Relaxed structures from a DFT study of 4H-SiC (P63mc) with Al on 1.56% of the C sites (7.6×10²⁰ cm⁻³); periodic array of neutral dopants, site beside 4 Si (hexagonal), at the undoped r2SCAN lattice

They can include metastable forms, forms that only their symmetry keeps from distorting, and reference structures, such as a clean host or a free molecule. Many lattices were held, and may come from another functional.

A doped cell (1 Al, 63 C and 64 Si atoms, net moment 1 μB), relaxed in r2SCAN on the undoped crystal's lattice:
128
Lattice="0 0 10.0772 12.3113 0 0 -6.1556 10.6619 0" pbc="T T T"
Si 6.156 0.002 0
Si 4.618 2.666 0.005
Si 7.693 2.666 0.005
Si 0 5.332 0
Si 3.08 5.33 0
Si 6.156 5.33 0.005
Si 9.232 5.33 0
Si -1.538 7.996 0
Si 1.538 7.996 0
Al 0 0 1.843
C 3.15 0.008 1.885
C 6.156 0.005 1.884
C 9.161 0.008 1.885
C 1.582 2.724 1.885
C 4.62 2.667 1.894
C 7.692 2.667 1.894
C 10.73 2.724 1.885
C 0 5.336 1.889
C 3.082 5.329 1.884
C 6.156 5.327 1.894
C 9.229 5.329 1.884
C 4.587 7.93 1.885
C 7.724 7.93 1.885
C -1.534 7.994 1.889
C 1.534 7.994 1.889
Si 3.084 1.781 2.53
Si 6.156 1.779 2.522
Si 9.227 1.781 2.53
Si 4.618 4.442 2.522
Si 7.693 4.442 2.522
Si -1.557 4.474 2.518
Si 1.557 4.474 2.518
Si -3.059 7.076 2.518
Si 0 7.108 2.52
Si 3.059 7.076 2.518
Si 6.156 7.1 2.53
Si -1.502 9.773 2.518
Si 1.502 9.773 2.518
Si 0 2.06 2.638
Si -4.371 9.632 2.638
Si 4.371 9.632 2.638
C 3.075 1.775 4.423
C 6.156 1.776 4.417
C 9.236 1.775 4.423
C 4.616 4.443 4.417
C 7.695 4.443 4.417
C -1.542 4.454 4.411
C 1.542 4.454 4.411
C -3.069 7.099 4.411
C 0 7.108 4.414
C 3.069 7.099 4.411
C 6.156 7.111 4.423
C -1.527 9.77 4.411
C 1.527 9.77 4.411
C 0 1.833 4.491
C -4.568 9.745 4.491
C 4.568 9.745 4.491
Si 0 0 5.01
Si 6.156 0.001 5.044
Si 4.618 2.666 5.042
Si 7.694 2.666 5.042
Si -3.078 5.331 5.044
Si 0 5.334 5.04
Si 3.078 5.331 5.044
Si 6.156 5.33 5.042
Si -1.536 7.995 5.04
Si 1.536 7.995 5.04
Si -1.552 2.692 5.061
Si 1.552 2.692 5.061
Si -4.6 7.972 5.061
Si 4.6 7.972 5.061
Si -3.048 10.66 5.061
Si 3.048 10.66 5.061
C 0 0 6.908
C 6.156 0.001 6.931
C -1.55 2.688 6.925
C 1.55 2.688 6.925
C 4.619 2.667 6.93
C 7.692 2.667 6.93
C -3.079 5.331 6.931
C 0 5.333 6.929
C 3.079 5.331 6.931
C 6.156 5.328 6.93
C -4.602 7.976 6.925
C -1.537 7.995 6.929
C 1.537 7.995 6.929
C 4.602 7.976 6.925
C -3.053 10.66 6.925
C 3.053 10.66 6.925
Si 1.57 0.906 7.504
Si 10.742 0.906 7.504
Si 6.156 8.849 7.504
Si 4.624 0.893 7.567
Si 7.687 0.893 7.567
Si 0 3.557 7.558
Si 3.085 3.558 7.567
Si 6.156 3.554 7.563
Si 9.226 3.558 7.567
Si -1.54 6.219 7.56
Si 1.54 6.219 7.56
Si 4.617 6.211 7.567
Si 7.695 6.211 7.567
Si -3.075 8.883 7.558
Si 0 8.886 7.56
Si 3.075 8.883 7.558
C 1.591 0.918 9.363
C 10.721 0.918 9.363
C 6.156 8.825 9.363
C 4.623 0.891 9.457
C 7.689 0.891 9.457
C 0 3.554 9.454
C 3.083 3.558 9.457
C 6.156 3.554 9.457
C 9.228 3.558 9.457
C -1.54 6.219 9.454
C 1.54 6.219 9.454
C 4.616 6.213 9.457
C 7.695 6.213 9.457
C -3.078 8.885 9.454
C 0 8.886 9.454
C 3.078 8.885 9.454
Si 0 0 9.747
Si 3.08 0.002 10.067
Si 9.232 0.002 10.067
Si 1.541 2.666 10.067
Si 10.77 2.666 10.067
Si 4.617 7.994 10.067
Si 7.694 7.994 10.067

A doped cell (1 Al, 63 C and 64 Si atoms, net moment 1 μB), relaxed in r2SCAN on the undoped crystal's lattice:
128
Lattice="0 0 10.0772 12.3113 0 0 -6.1556 10.6619 0" pbc="T T T"
Si 3.087 0.004 0.007
Si 6.146 0.004 0.007
Si -1.539 2.664 0.003
Si 1.547 2.672 0.007
Si 4.617 2.665 0.002
Si 7.687 2.672 0.007
Si -3.078 5.331 0.002
Si 0.001 5.331 0.002
Si 3.076 5.321 0.007
Si 6.157 5.321 0.007
Si -4.618 7.997 0.003
Si -1.539 7.997 0.002
Si 1.54 7.997 0.003
C 0.053 0.03 1.798
C 9.181 0.03 1.798
C 4.617 7.936 1.798
C 3.085 0.001 1.89
C 6.148 0.001 1.89
C 1.544 2.671 1.89
C 4.617 2.665 1.887
C 7.69 2.671 1.89
C 10.772 2.662 1.895
C -3.078 5.331 1.89
C 0 5.331 1.89
C 3.075 5.324 1.89
C 6.158 5.324 1.89
C -1.539 7.996 1.89
C 1.542 7.998 1.895
C 7.692 7.998 1.895
Si 4.617 9.773 2.196
Si 0.009 1.774 2.508
Si 3.08 1.778 2.518
Si 6.153 1.778 2.518
Si 9.224 1.774 2.508
Si -1.539 4.442 2.522
Si 1.539 4.443 2.521
Si 4.617 4.44 2.518
Si 7.695 4.443 2.521
Si -3.078 7.108 2.522
Si 0.001 7.108 2.522
Si 3.085 7.101 2.508
Si 6.149 7.101 2.508
Si -4.614 9.783 2.508
Si -1.539 9.773 2.521
Si 1.537 9.783 2.508
C 0.035 1.839 4.408
C 3.084 1.78 4.415
C 6.15 1.78 4.415
C 9.199 1.839 4.408
C -1.539 4.445 4.416
C 1.534 4.445 4.412
C 4.617 4.436 4.415
C 7.699 4.445 4.412
C 3.042 7.047 4.408
C 6.192 7.047 4.408
C -3.075 7.107 4.416
C -0.002 7.107 4.416
C -4.546 9.773 4.408
C -1.539 9.768 4.412
C 1.468 9.773 4.408
Al 4.617 9.773 4.39
Si 3.114 0.003 5.04
Si 6.12 0.003 5.04
Si -1.539 2.67 5.037
Si 1.56 2.695 5.04
Si 4.617 2.665 5.041
Si 7.674 2.695 5.04
Si -3.076 5.332 5.04
Si -0.002 5.332 5.04
Si 3.063 5.298 5.04
Si 6.171 5.298 5.04
Si -4.613 7.994 5.037
Si -1.539 7.994 5.04
Si 1.535 7.994 5.037
Si 0.25 0.144 5.169
Si 8.984 0.144 5.169
Si 4.617 7.708 5.169
C 3.087 0.002 6.928
C 6.146 0.002 6.928
C -1.539 2.667 6.922
C 1.545 2.673 6.928
C 4.617 2.665 6.931
C 7.688 2.673 6.928
C -3.078 5.331 6.929
C 0 5.331 6.929
C 3.074 5.322 6.928
C 6.159 5.322 6.928
C -4.615 7.996 6.922
C -1.539 7.996 6.929
C 1.537 7.996 6.922
C 0.046 0.026 7.016
C 9.188 0.026 7.016
C 4.617 7.944 7.016
Si 1.578 0.911 7.594
Si 4.617 0.89 7.565
Si 7.655 0.911 7.594
Si 10.772 0.9 7.565
Si 0.002 3.555 7.56
Si 3.079 3.553 7.565
Si 6.155 3.553 7.565
Si 9.231 3.555 7.56
Si -1.539 6.219 7.56
Si 1.539 6.217 7.56
Si 4.617 6.174 7.594
Si 7.694 6.217 7.56
Si -3.076 8.886 7.56
Si -0.002 8.886 7.56
Si 3.067 8.879 7.565
Si 6.166 8.879 7.565
C 10.772 0.895 9.446
C 3.072 8.882 9.446
C 6.161 8.882 9.446
C 1.577 0.911 9.454
C 4.617 0.89 9.455
C 7.656 0.911 9.454
C 0.002 3.553 9.456
C 3.079 3.553 9.455
C 6.154 3.553 9.455
C 9.232 3.553 9.456
C -1.539 6.219 9.455
C 1.541 6.219 9.456
C 4.617 6.175 9.454
C 7.693 6.219 9.456
C -3.078 8.887 9.456
C 0 8.887 9.456
Si 0.031 0.018 10.026
Si 9.202 0.018 10.026
Si 4.617 7.96 10.026
